Relaxed point defects in AgNa3Y4S2Se6 (R-3m)

Each is one defect in a periodic cell, named by the atoms that it adds and removes. Nearby atoms may have rearranged, and its site needn't be the most stable one. Unless it was free, the lattice is the bulk crystal's, which may come from another functional.

Ag in place of one Se atom (Ag5Na12S8Se23Y16, charge -1), loosely relaxed in r2SCAN:
64
Lattice="-8.1806 -4.7231 6.7785 0 9.4462 6.7785 -8.1806 4.7231 -6.7785" pbc="T T T"
Se -10.178 3.555 -5
Se -6.145 3.607 -4.961
Se -8.129 7.055 -4.979
Y -10.163 5.909 -3.358
Y -8.154 2.375 -3.346
Y -6.082 5.915 -3.241
S -8.188 4.695 -1.875
Se -12.225 4.678 -1.759
Se -10.092 8.29 -1.757
Ag -5.115 6.589 -0.37
Na -12.265 0.032 0.044
Na -4.053 0.001 0.031
Na -14.269 3.516 0.05
Na -10.186 3.533 0.041
Na -1.998 3.516 0.047
Na -10.159 10.622 0.031
Na -6.091 3.532 0.053
Na -8.177 7.003 0.083
Se -2.132 5.971 1.727
Se -10.192 -1.172 1.754
Se -6.116 -1.158 1.789
Se -8.145 2.351 1.798
Se -10.224 5.926 1.785
Se -12.234 9.448 1.782
Se -4.113 9.427 1.787
S -12.266 2.365 2.003
S -4.056 2.371 2.016
Se -6.133 5.86 1.955
S -8.151 9.452 1.982
Y -8.171 -2.344 3.411
Y -10.199 1.183 3.428
Y -6.11 1.185 3.441
Y -8.222 4.703 3.435
Y -12.295 4.763 3.361
Y -14.29 8.252 3.394
Y -10.209 8.271 3.421
Y -6.11 8.276 3.45
Y -2.054 8.279 3.393
Y -12.234 11.801 3.351
Y -4.049 4.735 3.471
S -8.142 -0.002 4.876
S -12.26 7.1 4.874
S -4.06 7.1 4.908
Se -12.124 -0.142 5.011
Se -10.258 3.543 5.01
Ag -14.433 3.764 5.022
Se -10.223 10.639 5.034
Se -6.134 3.557 5.057
Se -8.179 7.078 5.057
Se -6.114 10.639 5.062
Ag -4.117 2.314 6.424
Ag -8.218 9.407 6.685
Na -8.229 2.426 6.782
Na -10.244 5.861 6.806
Na -6.111 5.92 6.818
Na -14.295 6.056 6.862
Se -6.07 1.283 8.413
S -8.166 4.744 8.751
Y -8.192 0.097 9.944
Y -12.271 7.074 10.126
Se -8.164 2.348 11.774
Se -10.213 5.912 11.805
Se -6.093 5.917 11.788
Ag -8.184 4.734 13.275

Ag in place of one Se atom (Ag5Na12S8Se23Y16, charge +2, atomic moments summing to 0.5 μB), loosely relaxed in r2SCAN:
64
Lattice="-8.1806 -4.7231 6.7785 0 9.4462 6.7785 -8.1806 4.7231 -6.7785" pbc="T T T"
Se -10.239 3.552 -5.031
Y -6.254 5.702 -3.667
Y -4.113 2.365 -3.34
S -8.172 4.731 -2.012
Se -4.219 4.821 -1.781
Se -10.157 8.265 -1.765
Na -10.162 3.577 -0.102
Na -8.106 7.071 -0.074
Ag -0.047 0.084 0.022
Na -6.174 3.506 0.012
Na -2.126 3.566 -0.015
Ag -8.217 0.034 0.23
Ag -4.087 7.085 0.835
Se -0.032 2.413 1.736
Se -10.112 5.977 1.651
Se -12.283 9.467 1.746
Se -6.149 12.861 1.651
Se -10.292 -1.162 1.787
Se -6.161 -1.166 1.772
Se -8.233 2.412 1.789
Se -6.197 5.866 1.786
Se -1.998 5.873 1.79
Se -4.092 9.52 1.782
S -4.115 2.385 1.945
S -8.153 9.429 1.878
S -12.371 2.418 1.98
Y -12.149 4.925 3.106
Y -0.069 4.763 3.331
Y -8.207 -2.342 3.386
Y -4.101 -2.347 3.397
Y -10.263 1.203 3.367
Y -6.168 1.195 3.389
Y -2.083 1.18 3.368
Y -8.191 4.74 3.438
Y -4.111 4.694 3.433
Y -10.208 8.331 3.353
Y -6.16 8.28 3.412
Y -2.031 8.297 3.434
Y -8.227 11.76 3.354
S -8.233 0.025 4.829
S -12.278 7.07 4.761
S -4.089 7.081 4.812
Se -4.107 0.029 5.016
Ag -13.038 2.807 5.034
Se -6.166 3.549 5.042
Se -10.373 3.601 5
Se -16.323 7.025 5.006
Se -8.215 7.11 5.011
Se -10.228 10.627 5.011
Se -6.174 10.641 5.014
Na -6.163 -1.162 6.73
Na -8.238 2.375 6.745
Na -14.264 5.854 6.702
Na -12.271 9.346 6.68
Na -10.226 5.945 6.791
Na -6.159 5.936 6.777
Na -2.051 5.913 6.772
Na -4.129 9.436 6.789
Ag -4.155 2.409 6.872
Se -6.192 1.183 8.518
S -8.217 4.731 8.722
Y -6.154 3.581 10.14
Se -10.252 5.925 11.817
Se -6.161 5.905 11.793

Y in place of one S atom (Ag4Na12S7Se24Y17, charge +1), loosely relaxed in r2SCAN:
64
Lattice="-8.1806 -4.7231 6.7785 0 9.4462 6.7785 -8.1806 4.7231 -6.7785" pbc="T T T"
Se -10.155 3.537 -4.951
Se -6.214 3.538 -4.956
Se -8.185 7.055 -5.045
Y -10.209 5.901 -3.407
Y -6.158 5.9 -3.415
Y -8.18 2.373 -3.19
Y -8.172 4.939 -0.128
Na -10.857 3.166 0.021
Na -5.493 3.156 0.019
Na -8.181 8.041 0.065
Se -8.182 2.483 1.548
Se -10.187 5.885 1.623
Se -6.176 5.885 1.636
Se -10.249 -1.184 1.703
Se -6.119 -1.182 1.701
Se -14.322 5.878 1.72
Se -2.05 5.879 1.719
Se -12.249 9.435 1.725
Se -4.118 9.434 1.725
S -12.351 2.32 1.959
S -4.015 2.318 1.966
S -8.186 9.587 2.073
Y -10.228 1.19 3.3
Y -6.138 1.187 3.302
Y -12.297 4.699 3.357
Y -8.187 4.682 3.396
Y -4.064 4.697 3.363
Y -10.213 8.28 3.39
Y -6.154 8.286 3.393
S -8.186 0.023 4.734
S -12.272 7.055 4.774
S -4.097 7.056 4.776
Se -12.257 0.009 4.973
Se -4.112 0.009 4.979
Se -14.321 3.529 4.994
Se -10.246 3.527 4.959
Se -6.122 3.526 4.961
Se -2.044 3.529 5
Se -8.183 7.06 4.983
Se -10.304 10.565 5.022
Se -6.061 10.567 5.024
Na -10.109 -1.159 6.676
Na -6.259 -1.163 6.676
Na -8.187 2.381 6.733
Na -10.225 5.867 6.742
Na -6.143 5.871 6.742
Na -14.236 6.027 6.72
Na -2.126 6.027 6.723
Na -12.377 9.338 6.742
Na -3.985 9.336 6.741
Ag -12.041 2.481 6.804
Ag -4.319 2.468 6.806
Ag -8.179 9.218 6.807
S -8.186 4.707 8.656
Y -8.188 -0.031 10.107
Y -10.227 3.538 10.111
Y -6.141 3.54 10.109
Y -12.284 7.084 10.117
Y -8.182 7.08 10.087
Y -4.088 7.086 10.12
Se -8.182 2.333 11.746
Se -10.218 5.901 11.735
Se -6.148 5.899 11.735
Ag -8.176 4.702 13.337

Y in place of one S atom (Ag4Na12S7Se24Y17, charge +3), loosely relaxed in r2SCAN:
64
Lattice="-8.1806 -4.7231 6.7785 0 9.4462 6.7785 -8.1806 4.7231 -6.7785" pbc="T T T"
Se -10.184 3.572 -4.978
Se -6.182 3.571 -4.979
Se -8.184 7.036 -4.98
Y -8.184 2.366 -3.387
Y -10.222 5.906 -3.383
Y -6.143 5.907 -3.387
Y -8.181 4.723 0.042
Na -10.975 3.114 0.05
Na -5.385 3.113 0.051
Na -8.181 7.943 0.051
Se -8.184 2.461 1.628
Se -10.139 5.854 1.617
Se -6.225 5.855 1.62
Se -10.234 -1.148 1.721
Se -6.13 -1.148 1.722
Se -14.292 5.884 1.724
Se -2.078 5.886 1.722
Se -12.242 9.438 1.72
Se -4.123 9.439 1.721
S -12.345 2.313 2.043
S -4.019 2.312 2.045
S -8.181 9.538 2.036
Y -10.262 1.149 3.392
Y -6.104 1.151 3.392
Y -12.323 4.707 3.397
Y -4.044 4.708 3.397
Y -10.24 8.322 3.393
Y -6.125 8.321 3.394
Y -8.184 4.727 3.58
S -8.182 0.021 4.777
S -12.245 7.07 4.769
S -4.118 7.071 4.771
Se -12.272 0.001 5.01
Se -4.095 0 5.013
Se -14.319 3.543 5.011
Se -10.239 3.538 4.988
Se -6.127 3.539 4.986
Se -2.046 3.545 5.012
Se -8.183 7.101 4.986
Se -10.223 10.626 5.014
Se -6.14 10.628 5.013
Na -10.076 -1.168 6.705
Na -6.289 -1.17 6.707
Na -14.24 6.032 6.711
Na -2.126 6.035 6.713
Na -12.341 9.313 6.711
Na -4.022 9.315 6.711
Na -8.182 2.361 6.781
Ag -4.253 2.446 6.762
Ag -12.138 2.454 6.757
Na -10.228 5.906 6.784
Na -6.135 5.906 6.782
Ag -8.173 9.286 6.778
S -8.182 4.723 8.665
Y -8.184 0 10.106
Y -10.218 3.552 10.114
Y -6.147 3.552 10.114
Y -12.273 7.085 10.11
Y -8.183 7.072 10.115
Y -4.089 7.084 10.112
Se -8.183 2.348 11.744
Se -6.125 5.912 11.748
Se -10.238 5.911 11.75
Ag -8.171 4.716 13.347

Y in place of one S atom (Ag4Na12S7Se24Y17, charge +5), loosely relaxed in r2SCAN:
64
Lattice="-8.1806 -4.7231 6.7785 0 9.4462 6.7785 -8.1806 4.7231 -6.7785" pbc="T T T"
Se -10.168 3.578 -5.026
Se -6.198 3.579 -5.027
Se -8.183 7.015 -5.021
Na -8.182 7.934 -0.051
Na -10.954 3.128 -0.048
Na -5.407 3.124 -0.049
Y -8.181 4.731 0.281
Se -8.182 2.508 1.677
Se -10.111 5.836 1.667
Se -6.252 5.835 1.671
Se -10.228 -1.132 1.754
Se -6.136 -1.13 1.755
Se -14.278 5.874 1.76
Se -2.091 5.875 1.759
Se -12.231 9.431 1.758
Se -4.134 9.428 1.756
S -12.207 2.402 1.973
S -4.159 2.402 1.976
S -8.183 9.372 1.977
Y -14.151 1.275 3.136
Y -2.214 1.275 3.138
Y -8.182 11.621 3.136
Y -10.232 1.143 3.442
Y -6.133 1.143 3.443
Y -12.305 4.739 3.447
Y -4.058 4.739 3.449
Y -10.258 8.285 3.444
Y -6.107 8.286 3.445
Y -8.184 4.729 3.724
S -8.183 0.035 4.822
S -12.244 7.069 4.824
S -4.121 7.069 4.825
Se -12.37 0.057 4.961
Se -3.995 0.059 4.963
Se -14.319 3.425 4.96
Se -2.046 3.427 4.961
Se -10.259 3.524 5.041
Se -6.107 3.525 5.04
Se -8.182 7.122 5.044
Se -10.127 10.685 4.963
Se -6.236 10.684 4.962
Na -10.109 -1.112 6.686
Na -6.254 -1.112 6.686
Na -14.199 5.971 6.685
Na -2.164 5.971 6.686
Na -12.271 9.312 6.686
Na -4.091 9.312 6.686
Na -10.214 5.899 6.85
Na -6.149 5.9 6.849
Na -8.183 2.373 6.852
Ag -12.04 2.492 6.884
Ag -4.338 2.501 6.895
Ag -8.182 9.215 6.87
S -8.183 4.723 8.73
Y -8.184 -0.03 10.102
Y -12.297 7.102 10.099
Y -4.068 7.103 10.103
Y -10.214 3.549 10.165
Y -6.152 3.55 10.165
Y -8.182 7.072 10.162
Se -8.182 2.279 11.772
Se -10.293 5.945 11.773
Se -6.072 5.944 11.772
Ag -8.183 4.713 13.011

Y in place of one S atom (Ag4Na12S7Se24Y17, charge -1, atomic moments summing to 1.1 μB), relaxed in r2SCAN:
64
Lattice="-8.1806 -4.7231 6.7785 0 9.4462 6.7785 -8.1806 4.7231 -6.7785" pbc="T T T"
Ag -8.174 4.719 -6.693
Se -10.193 3.567 -4.913
Se -6.173 3.567 -4.916
Se -8.183 7.036 -4.923
Y -8.182 9.406 -3.378
Y -8.182 2.417 -3.183
Y -10.152 5.869 -3.145
Y -6.213 5.868 -3.145
Y -8.183 4.743 -0.291
Na -10.899 3.172 0.034
Na -5.465 3.174 0.035
Na -8.182 7.884 0.032
Se -8.184 2.439 1.574
Se -10.172 5.868 1.583
Se -6.195 5.869 1.587
Se -10.235 -1.181 1.702
Se -6.13 -1.181 1.702
Se -4.095 9.461 1.706
S -12.385 2.305 2.008
S -3.982 2.304 2.01
S -8.183 9.577 2.008
Y -10.248 1.193 3.316
Y -6.117 1.192 3.315
Y -12.28 4.708 3.313
Y -8.185 4.721 3.346
Y -4.087 4.708 3.313
Y -10.219 8.276 3.328
Y -6.147 8.276 3.329
S -8.183 0.021 4.754
S -12.267 7.081 4.76
S -4.098 7.081 4.76
Se -12.133 -0.029 5.025
Se -4.233 -0.029 5.025
Se -10.229 3.546 4.955
Se -6.138 3.546 4.952
Se -14.246 3.662 5.047
Se -2.118 3.662 5.048
Se -8.184 7.082 4.952
Se -10.311 10.539 5.022
Se -6.053 10.541 5.023
Na -8.182 2.387 6.718
Na -10.232 5.904 6.709
Na -6.133 5.903 6.709
Na -10.072 -1.224 6.756
Na -6.29 -1.224 6.758
Ag -12.088 2.445 6.812
Ag -4.275 2.438 6.806
Na -14.274 6.06 6.753
Na -2.092 6.06 6.755
Na -12.384 9.343 6.755
Ag -8.177 9.25 6.77
Na -3.979 9.343 6.754
Se -10.199 1.165 8.493
Se -6.169 1.166 8.493
Se -4.091 4.737 8.484
S -8.183 4.728 8.644
Y -10.231 3.537 10.1
Y -6.135 3.536 10.101
Y -12.27 7.093 10.146
Y -8.183 7.096 10.103
Y -4.095 7.091 10.146
Se -10.191 5.88 11.745
Se -6.174 5.881 11.746
Se -8.184 2.396 11.755

Y in place of one S atom (Ag4Na12S7Se24Y17, charge +2, atomic moments summing to 0.6 μB), relaxed in r2SCAN:
64
Lattice="-8.1806 -4.7231 6.7785 0 9.4462 6.7785 -8.1806 4.7231 -6.7785" pbc="T T T"
Se -8.184 7.069 -5.053
Se -10.153 3.533 -4.958
Se -6.215 3.533 -4.959
Y -8.182 2.384 -3.197
Y -8.183 4.961 -0.16
Na -10.844 3.145 0.037
Na -5.524 3.146 0.036
Na -8.183 8.047 0.086
Se -8.185 2.503 1.575
Se -10.167 5.868 1.609
Se -6.199 5.869 1.609
Se -10.237 -1.172 1.702
Se -6.129 -1.171 1.703
Se -14.302 5.879 1.718
Se -2.065 5.881 1.717
Se -12.251 9.43 1.716
Se -4.114 9.43 1.715
S -12.34 2.321 1.971
S -4.028 2.322 1.971
S -8.183 9.588 2.087
Y -14.335 1.184 3.328
Y -10.243 1.166 3.324
Y -6.123 1.167 3.324
Y -2.032 1.185 3.329
Y -12.309 4.698 3.37
Y -4.057 4.699 3.369
Y -10.228 8.29 3.38
Y -6.136 8.29 3.38
Y -8.183 4.698 3.452
S -8.184 0.028 4.739
S -12.258 7.049 4.764
S -4.107 7.049 4.764
Se -12.282 0.01 4.978
Se -4.085 0.01 4.979
Se -14.327 3.519 4.999
Se -10.234 3.527 4.957
Se -6.13 3.527 4.957
Se -2.039 3.522 4.998
Se -8.183 7.06 4.964
Se -10.291 10.558 5.028
Se -6.072 10.557 5.025
Na -10.117 -1.155 6.677
Na -6.257 -1.162 6.677
Na -14.233 6.031 6.717
Na -2.132 6.03 6.715
Na -12.374 9.33 6.74
Na -3.992 9.332 6.739
Ag -12.093 2.447 6.775
Na -8.181 2.362 6.757
Ag -4.272 2.447 6.777
Na -10.222 5.876 6.754
Na -6.14 5.88 6.753
Ag -8.18 9.285 6.764
S -8.183 4.708 8.661
Y -8.183 -0.012 10.104
Y -10.222 3.54 10.116
Y -6.143 3.539 10.115
Y -12.279 7.083 10.116
Y -8.183 7.069 10.1
Y -4.085 7.083 10.117
Se -8.182 2.333 11.749
Se -10.224 5.903 11.743
Se -6.141 5.901 11.741
Ag -8.178 4.697 13.379

Y in place of one S atom (Ag4Na12S7Se24Y17, charge +4, atomic moments summing to 0.4 μB), loosely relaxed in r2SCAN:
64
Lattice="-8.1806 -4.7231 6.7785 0 9.4462 6.7785 -8.1806 4.7231 -6.7785" pbc="T T T"
Se -10.173 3.577 -4.991
Se -6.193 3.578 -4.992
Se -8.182 7.023 -4.989
Na -10.957 3.127 0.021
Na -5.404 3.126 0.022
Na -8.184 7.935 0.024
Y -8.181 4.731 0.143
Se -8.183 2.487 1.63
Se -10.128 5.846 1.623
Se -6.237 5.847 1.627
Se -10.227 -1.144 1.735
Se -6.139 -1.144 1.735
Se -14.287 5.884 1.743
Se -2.079 5.884 1.742
Se -12.243 9.434 1.738
Se -4.123 9.432 1.738
S -12.297 2.347 2.002
S -4.067 2.346 2.003
S -8.182 9.48 2.006
Y -14.235 1.229 3.286
Y -2.128 1.23 3.286
Y -8.181 11.718 3.286
Y -10.252 1.143 3.408
Y -6.112 1.143 3.406
Y -12.32 4.72 3.415
Y -4.045 4.72 3.416
Y -10.249 8.31 3.412
Y -6.115 8.31 3.414
Y -8.183 4.729 3.621
S -8.182 0.035 4.786
S -12.241 7.067 4.786
S -4.125 7.066 4.788
Se -12.305 0.026 4.994
Se -4.059 0.027 4.996
Se -14.314 3.496 4.997
Se -10.242 3.534 4.998
Se -6.122 3.533 4.996
Se -2.049 3.498 4.997
Se -8.183 7.105 4.999
Se -10.185 10.647 4.997
Se -6.176 10.647 4.997
Na -10.08 -1.142 6.713
Na -6.282 -1.142 6.713
Na -14.21 6.012 6.713
Na -2.153 6.012 6.714
Na -12.311 9.302 6.712
Na -4.051 9.301 6.713
Na -8.182 2.356 6.798
Ag -12.068 2.471 6.822
Ag -4.302 2.477 6.83
Na -10.227 5.905 6.799
Na -6.159 5.893 6.81
Ag -8.182 9.249 6.81
S -8.185 4.722 8.698
Y -8.182 -0.016 10.111
Y -10.21 3.554 10.142
Y -6.156 3.554 10.141
Y -12.284 7.094 10.109
Y -8.183 7.066 10.138
Y -4.079 7.095 10.111
Se -8.182 2.309 11.767
Se -10.268 5.931 11.768
Se -6.096 5.93 11.766
Ag -8.183 4.715 13.137

Y in place of one S atom (Ag4Na12S7Se24Y17, charge -2, atomic moments summing to 0.6 μB), relaxed in r2SCAN:
64
Lattice="-8.1806 -4.7231 6.7785 0 9.4462 6.7785 -8.1806 4.7231 -6.7785" pbc="T T T"
Ag -8.177 4.709 -6.639
Se -10.205 3.573 -4.916
Se -6.158 3.574 -4.916
Se -8.181 7.048 -4.915
Y -8.182 9.421 -3.367
Y -8.182 2.426 -3.187
Y -10.139 5.869 -3.128
Y -6.225 5.868 -3.121
Y -8.192 4.709 -0.322
Na -10.906 3.156 0.041
Na -5.47 3.164 0.041
Na -8.184 7.855 0.014
Se -8.185 2.428 1.591
Se -10.165 5.859 1.564
Se -6.207 5.86 1.562
Se -10.229 -1.174 1.703
Se -6.133 -1.175 1.702
S -12.388 2.302 2.018
S -3.978 2.303 2.014
S -8.183 9.582 1.981
Y -10.245 1.195 3.334
Y -6.119 1.195 3.33
Y -12.267 4.723 3.31
Y -8.185 4.732 3.346
Y -4.099 4.725 3.303
Y -10.219 8.269 3.306
Y -6.146 8.269 3.304
S -8.181 0.017 4.772
S -12.268 7.085 4.759
S -4.097 7.085 4.755
Se -8.182 7.092 4.947
Se -12.132 -0.038 5.035
Se -4.232 -0.037 5.031
Se -10.23 3.542 4.966
Se -6.134 3.542 4.96
Se -10.309 10.529 5.016
Se -6.054 10.531 5.014
Se -14.23 3.668 5.059
Se -2.137 3.668 5.054
Na -8.18 2.397 6.72
Na -10.226 5.908 6.696
Na -6.136 5.905 6.694
Na -2.101 6.063 6.748
Na -12.375 9.338 6.75
Na -3.987 9.343 6.747
Na -10.076 -1.222 6.768
Na -6.287 -1.22 6.769
Ag -12.146 2.42 6.818
Ag -4.228 2.414 6.801
Na -14.275 6.058 6.753
Ag -8.172 9.297 6.763
Se -10.193 1.173 8.485
Se -6.17 1.173 8.489
Se -4.099 4.748 8.474
Se -12.266 4.751 8.474
S -8.181 4.743 8.637
Y -10.227 3.537 10.093
Y -6.137 3.536 10.097
Y -12.264 7.087 10.143
Y -8.181 7.096 10.111
Y -4.097 7.084 10.142
Se -8.184 2.404 11.767
Se -10.188 5.876 11.752
Se -6.173 5.877 11.753

Y in place of one Se atom (Ag4Na12S8Se23Y17, charge +1), loosely relaxed in r2SCAN:
64
Lattice="-8.1806 -4.7231 6.7785 0 9.4462 6.7785 -8.1806 4.7231 -6.7785" pbc="T T T"
Se -6.209 3.579 -5.073
Y -6.231 5.947 -3.458
Y -8.252 2.414 -3.416
Y -4.182 2.426 -3.437
S -8.235 4.766 -1.95
Se -4.283 4.735 -1.799
Ag -8.262 0.052 -0.055
Na -6.294 3.541 -0.055
Na -12.341 0.058 -0.028
Ag -0.062 0.09 0.008
Na -10.315 3.568 -0.028
Na -8.227 7.142 -0.04
Na -6.199 10.643 -0.04
Na -2.337 3.135 0.185
Se -10.303 -1.138 1.747
Se -6.203 -1.138 1.739
Se -8.257 2.405 1.732
Se -10.281 5.936 1.717
Se -6.14 5.948 1.705
Se -4.13 9.43 1.699
Se -2.119 -1.12 1.759
Se -0.081 2.442 1.792
S -12.366 2.415 1.907
Se -2.128 5.951 1.88
S -8.239 9.477 1.911
S -4.177 2.412 1.975
Y -10.31 1.238 3.31
Y -6.194 1.237 3.348
Y -12.352 4.771 3.323
Y -8.268 4.757 3.34
Y -4.162 -2.321 3.382
Y -2.103 1.209 3.421
Y -0.063 4.768 3.448
Y -10.305 8.305 3.355
Y -6.229 8.325 3.387
Y -4.163 4.748 3.472
Y -2.106 8.315 3.473
S -8.123 -0.03 4.765
S -12.332 7.096 4.819
S -4.186 7.136 4.843
Se -6.213 -3.486 5.012
Se -4.169 0.039 5.006
Se -6.211 3.603 5.004
Se -2.084 3.573 5.047
Se -10.317 3.684 4.995
Se -8.237 7.11 4.97
Se -0.048 7.102 5.045
Se -10.282 10.656 4.992
Se -6.189 10.658 4.975
Se -2.143 10.667 4.993
Ag -9.85 0.953 6.148
Y -12.326 2.395 6.732
Na -10.304 6.042 6.722
Na -4.191 9.422 6.749
Na -6.222 -1.128 6.758
Ag -4.152 2.379 6.799
Na -2.112 5.946 6.81
Na -6.17 5.997 6.756
Na -7.975 2.81 6.957
Se -4.179 4.757 8.532
Se -6.24 1.227 8.58
S -8.263 4.767 8.755
Y -8.247 7.109 10.122
Y -6.178 3.593 10.212

Y in place of one Se atom (Ag4Na12S8Se23Y17, charge +3), loosely relaxed in r2SCAN:
64
Lattice="-8.1806 -4.7231 6.7785 0 9.4462 6.7785 -8.1806 4.7231 -6.7785" pbc="T T T"
Y -8.237 2.411 -3.457
S -8.157 4.777 -2.046
Se -6.152 1.261 -1.811
Se -10.16 8.234 -1.769
Na -10.267 3.543 -0.09
Na -6.176 3.517 -0.064
Na -8.264 7.078 -0.092
Ag -8.182 0.023 -0.025
Na -4.126 0.031 -0.032
Se -6.22 5.94 1.568
Se -6.171 -1.166 1.682
Se -2.07 -1.164 1.68
Se -8.195 2.409 1.691
Se -0.035 2.422 1.699
Se -10.226 5.903 1.692
S -12.299 2.381 1.827
S -4.117 2.367 1.893
S -8.224 9.473 1.876
Ag -4.076 7.094 2.34
Y -14.371 1.199 3.178
Y -10.223 1.178 3.198
Y -12.313 4.765 3.177
Y -6.171 1.155 3.327
Y -2.062 1.151 3.319
Y -8.221 4.737 3.313
Y -10.292 8.288 3.324
Y -16.331 4.711 3.366
Y -4.067 4.475 3.524
Y -6.384 8.409 3.485
S -8.247 0.036 4.746
S -12.301 7.04 4.733
S -4.112 7.095 4.83
Se -10.24 10.633 4.946
Se -4.113 0.023 4.953
Se -12.317 0.094 4.951
Se -10.328 3.533 4.951
Se -6.225 3.534 4.978
Se -16.302 7.035 5.005
Se -8.255 7.06 4.972
Y -12.546 2.528 6.277
Na -10.231 -1.168 6.709
Na -6.159 -1.167 6.677
Na -8.205 2.347 6.709
Ag -4.177 2.377 6.749
Na -6.184 5.907 6.746
Na -14.356 5.985 6.686
Na -10.221 5.952 6.713
Na -12.295 9.483 6.687
Ag -8.24 -4.588 6.786
Na -2.04 5.899 6.769
Se -12.354 4.787 8.324
Se -10.154 1.119 8.486
Se -6.201 1.182 8.477
Se -4.116 4.736 8.461
Se -14.326 8.271 8.462
Se -10.276 8.257 8.467
S -8.204 4.737 8.676
Y -6.115 3.565 10.097
Y -12.306 7.122 10.088
Y -8.182 7.128 10.103
Y -4.122 7.104 10.116
Y -9.994 3.647 10.319
Se -6.173 5.908 11.727
Se -10.275 5.978 11.752

Y in place of one Se atom (Ag4Na12S8Se23Y17, charge +5), loosely relaxed in r2SCAN:
64
Lattice="-8.1806 -4.7231 6.7785 0 9.4462 6.7785 -8.1806 4.7231 -6.7785" pbc="T T T"
Y -6.416 5.767 -3.422
S -8.24 4.694 -1.99
Na -10.075 3.639 -0.23
Na -8.227 7.177 -0.061
Na -6.24 10.62 -0.059
Na -6.092 3.44 -0.046
Na -2.073 3.458 -0.045
Se -6.174 5.895 1.517
Se -8.204 2.347 1.646
Se -16.326 2.351 1.649
Se -14.325 -1.128 1.652
Se -14.289 5.882 1.653
Se -10.268 5.887 1.661
S -4.087 2.357 1.836
S -8.184 9.449 1.833
Ag -4.085 7.091 2.4
Y -8.198 4.72 3.215
Y -9.935 1.017 3.347
Y -6.086 1.139 3.258
Y -2.088 1.135 3.252
Y -10.245 8.328 3.263
Y -8.242 11.795 3.258
Y -12.292 5.037 3.357
Y -4.069 4.468 3.498
Y -6.361 8.396 3.498
S -14.19 3.469 4.691
S -8.114 -0.039 4.786
Se -12.278 0.108 4.784
Se -10.323 3.496 4.792
S -12.277 7.153 4.789
Se -4.085 -0.013 4.92
Se -6.226 3.513 4.916
Se -1.94 3.499 4.922
Se -16.271 7.013 4.924
Se -8.255 7.022 4.917
S -4.086 7.083 4.851
Se -10.239 10.638 4.93
Se -6.118 10.727 4.913
Y -12.355 2.407 6.344
Na -6.282 -1.092 6.538
Ag -4.1 2.385 6.518
Ag -8.147 9.429 6.528
Na -12.272 9.269 6.552
Na -8.128 2.422 6.737
Na -10.114 5.917 6.736
Na -6.137 5.904 6.681
Na -2.042 5.901 6.683
Na -4.091 9.449 6.678
Se -10.183 1.149 8.338
Se -12.286 4.766 8.289
Se -4.09 4.698 8.4
Se -10.218 8.297 8.425
Se -6.154 8.278 8.402
Se -2.023 8.28 8.397
S -8.178 4.723 8.616
Y -8.138 -0.025 10.026
Y -6.115 3.607 10.035
Y -12.278 7.1 9.985
Y -8.112 7.064 10.038
Y -4.087 7.082 10.019
Y -9.991 3.652 10.282
Se -6.12 5.908 11.706
Se -10.244 6 11.688
Ag -8.211 4.705 13.295

Y in place of one Se atom (Ag4Na12S8Se23Y17, charge -1), loosely relaxed in r2SCAN:
64
Lattice="-8.1806 -4.7231 6.7785 0 9.4462 6.7785 -8.1806 4.7231 -6.7785" pbc="T T T"
Ag -8.211 4.837 -6.623
Se -6.148 3.605 -4.979
Se -8.173 7.106 -4.952
Y -4.156 2.423 -3.351
Y -6.213 5.915 -3.382
Y -7.855 9.259 -2.862
S -8.33 4.645 -1.967
Y -5.211 7.783 -0.385
Na -8.475 6.837 -0.171
Na -6.273 3.578 -0.073
Na -12.311 0.076 -0.02
Na -10.316 3.513 -0.047
Ag -8.254 0.062 0.071
Ag -12.289 7.039 0.107
Se -6.321 5.989 1.647
Se -10.297 -1.157 1.743
Se -6.179 -1.173 1.703
Se -2.109 -1.175 1.703
Se -8.25 2.406 1.746
Se -10.245 5.909 1.748
Se -4.243 9.573 1.666
S -4.118 2.367 1.817
Se -14.323 5.903 1.777
S -12.306 2.37 1.902
S -8.209 9.465 1.853
Y -4.024 4.801 3.114
Y -10.301 1.211 3.346
Y -6.172 1.214 3.312
Y -12.284 4.773 3.275
Y -10.264 8.294 3.306
Y -8.222 11.83 3.323
Y -4.136 -2.338 3.363
Y -2.088 1.194 3.352
Y -8.22 4.756 3.386
Y -6.221 8.322 3.368
S -4.109 7.101 4.64
S -8.226 0.022 4.776
S -12.285 7.154 4.809
Se -6.098 3.602 4.867
Se -4.168 0.021 4.958
Se -10.362 3.549 5.047
Se -2.179 3.523 5.012
Se -8.226 7.121 4.982
Se -10.27 10.627 4.963
Se -6.2 10.646 5.014
Se -12.333 0.111 5.059
Na -10.179 -1.297 6.739
Na -8.027 2.388 6.726
Na -6.138 5.906 6.683
Na -2.117 5.937 6.693
Na -10.27 5.998 6.719
Na -14.311 6.333 6.696
Na -4.11 9.437 6.698
Na -6.188 -1.162 6.773
Ag -11.112 1.785 7.117
Se -4.137 4.766 8.498
S -8.193 4.74 8.607
Se -9.637 0.847 8.857
Y -10.247 3.44 9.912
Y -6.166 3.544 10.13
Y -8.239 7.09 10.109
Se -10.268 5.83 11.665
Se -6.199 5.931 11.746
Se -8.217 2.47 11.806
